Relaxed surfaces of WGa2 (Cmcm)

Miller indices refer to the conventional cell with roughly a = 3.6 Å, b = 13.7 Å, c = 3.7 Å. A slab's termination, or an adsorbate's site, needn't be the most stable one. Unless it was free, the lattice is the bulk crystal's, which may come from another functional.

A (010) slab (8 Ga and 4 W atoms), relaxed in r2SCAN:
12
Lattice="3.6363 0 0 0 3.6431 0 0 0 26.6056" pbc="T T F"
Ga 0 0.911 7.307
W 1.818 2.732 7.879
Ga 1.818 0.911 9.88
Ga 0 2.732 9.868
W 0 0.911 11.955
Ga 1.818 2.732 12.407
Ga 1.818 0.911 14.198
W 0 2.732 14.651
Ga 0 0.911 16.738
Ga 1.818 2.732 16.725
W 1.818 0.911 18.726
Ga 0 2.732 19.299

A (111) slab (40 Ga and 20 W atoms), relaxed in r2SCAN:
60
Lattice="5.1473 0 0 2.5689 13.8869 0 0 0 27.3946" pbc="T T F"
Ga 3.095 3.816 7.467
Ga 6.856 10.833 7.558
Ga 0.737 1.274 7.866
Ga 3.704 8.269 8.026
W 3.345 1.403 8.447
Ga 5.127 5.881 8.421
W 6.285 8.392 8.524
Ga 4.468 13.006 8.689
W 7.074 12.942 9.13
W 2.572 5.865 9.184
Ga 1.745 3.368 9.732
Ga 4.319 3.468 9.849
Ga 5.562 10.549 9.802
Ga 3 10.43 9.887
Ga 4.432 7.647 10.543
W 0.545 1.233 10.734
Ga 3.075 0.704 10.832
W 1.891 8.131 10.877
Ga 5.819 5.704 11.456
W 4.422 12.202 11.472
W 3.246 5.29 11.599
Ga 7.006 12.613 11.701
Ga 1.931 2.996 12.404
Ga 4.498 2.976 12.411
Ga 3.191 9.969 12.438
Ga 5.758 9.956 12.426
Ga 0.61 0.336 13.178
W 4.541 7.687 13.227
Ga 1.95 7.145 13.305
W 3.195 0.73 13.406
W 5.825 4.783 13.988
Ga 4.491 12.254 14.089
Ga 3.263 5.176 14.217
W 7.047 11.712 14.167
Ga 1.941 2.517 14.991
Ga 4.522 2.537 14.983
Ga 3.25 9.431 14.957
Ga 5.83 9.443 14.968
Ga 4.582 6.786 15.693
W 0.627 0.223 15.796
W 2.019 7.198 15.923
Ga 5.77 13.696 15.938
W 4.55 11.269 16.517
Ga 5.945 4.809 16.563
W 3.328 4.28 16.66
Ga 7.157 11.752 16.851
Ga 4.701 2.044 17.545
Ga 3.441 8.97 17.507
Ga 6.026 8.851 17.593
Ga 2.127 2.145 17.663
W 3.869 13.535 18.211
W 4.514 6.457 18.265
Ga 1.973 6.394 18.706
W 5.674 4.11 18.948
W 5.304 11.008 18.871
Ga 6.461 13.519 18.974
Ga 2.738 11.13 19.369
Ga 3.136 4.239 19.528
Ga 4.733 8.567 19.837
Ga 0.777 1.697 19.928

A (131) slab (20 Ga and 10 W atoms), relaxed in r2SCAN:
30
Lattice="5.1473 0 0 -1.294 7.8396 0 0 0 23.943" pbc="T T F"
Ga 3.399 3.301 7.099
Ga 4.607 0.932 7.185
Ga 2 5.83 7.419
Ga -0.495 5.927 7.392
W 2.058 0.861 7.704
W 0.846 3.281 7.714
W 3.281 7.009 9.563
Ga 0.512 1.712 9.682
Ga -0.63 4.542 9.661
Ga 1.955 4.608 9.734
W 3.135 2.082 9.784
Ga 0.688 7.34 9.861
Ga 3.223 0.465 11.894
W 0.622 5.703 11.854
Ga 1.925 3.276 11.969
Ga 4.507 3.296 11.974
Ga 3.209 6.107 12.049
W 0.662 0.869 12.089
Ga -0.698 7.072 14.082
Ga 4.477 1.964 14.209
W 3.297 4.491 14.159
Ga 1.914 2.031 14.282
Ga 0.773 4.861 14.261
W 1.856 7.403 14.38
W 0.438 3.291 16.229
W -0.774 5.711 16.239
Ga 4.432 0.742 16.524
Ga 1.78 0.645 16.551
Ga 3.032 3.272 16.844
Ga 1.825 5.641 16.758

A (101) slab (32 Ga and 16 W atoms), relaxed in r2SCAN with the first 18 atoms held:
48
Lattice="5.1473 0 0 0 13.6463 0 0 0 25.0346" pbc="T T F"
Ga 1.934 3.437 11.23
Ga 4.507 3.387 11.23
Ga 1.934 7.714 11.23
W 4.507 8.181 11.23
W 1.934 12.288 11.23
Ga 4.507 12.756 11.23
Ga 0.649 0.89 12.517
W 3.223 1.358 12.517
W 0.649 5.465 12.517
Ga 3.223 5.933 12.517
Ga 3.223 10.21 12.517
Ga 0.649 10.26 12.517
Ga 1.939 3.387 13.804
Ga 4.512 3.437 13.804
Ga 4.512 7.714 13.804
W 1.939 8.181 13.804
W 4.512 12.288 13.804
Ga 1.939 12.756 13.804
Ga 5.13 5.749 7.292
Ga 4.383 10.329 7.468
W 2.575 5.541 7.773
Ga 1.392 8.069 7.996
Ga 1.997 12.69 8.32
Ga 1.683 3.173 8.43
Ga 4.249 3.428 8.571
W 3.99 7.975 8.711
W 4.614 12.539 8.799
Ga 3.127 0.961 9.679
Ga 0.533 10.279 9.844
Ga 3.105 10.298 9.839
W 0.574 1.281 9.9
Ga 0.635 6.011 9.866
W 3.233 5.525 10.077
W 0.64 1.298 14.957
W 3.298 5.542 15.134
Ga 3.237 0.812 15.169
Ga 0.768 10.172 15.196
Ga 3.34 10.19 15.19
Ga 0.746 5.862 15.356
W 4.406 7.931 16.235
W 5.029 12.494 16.324
Ga 4.77 3.395 16.463
Ga 2.19 3.65 16.605
Ga 1.876 7.779 16.715
Ga 2.481 12.401 17.039
W 1.297 1.283 17.262
Ga 4.637 10.141 17.566
Ga 3.89 1.074 17.743

A (151) slab (24 Ga and 12 W atoms), relaxed in r2SCAN:
36
Lattice="5.1473 0 0 1.2748 9.3784 0 0 0 25.9404" pbc="T T F"
Ga 1.747 2.644 7.578
Ga 4.542 5.233 7.863
Ga 3.325 7.595 8.189
W 1.997 5.175 8.293
W 5.893 7.448 8.848
Ga 0.602 0.633 8.934
Ga 3.221 0.695 9.011
W 4.519 3.037 9.719
Ga 1.928 3.311 10.101
Ga 5.622 5.473 10.434
W 3.108 5.843 10.529
Ga 4.46 8.255 11.017
Ga 1.903 8.294 11.056
W 1.95 1.206 11.582
Ga 4.527 1.57 11.839
Ga 3.258 3.756 12.188
W 0.676 4.048 12.553
Ga 1.91 6.46 12.943
Ga 4.502 6.45 12.997
W 5.736 8.862 13.387
Ga 3.154 9.154 13.753
Ga 0.611 1.961 14.101
W 3.188 2.325 14.359
Ga 4.51 4.616 14.884
Ga 1.952 4.655 14.924
W 3.305 7.067 15.411
Ga 5.938 7.436 15.506
Ga 3.209 0.221 15.839
W 0.619 0.495 16.222
Ga 1.917 2.836 16.93
Ga 4.536 2.898 17.006
W 5.667 5.461 17.092
W 4.416 7.735 17.647
Ga 3.087 5.314 17.752
Ga 1.871 7.677 18.078
Ga 3.391 0.888 18.363
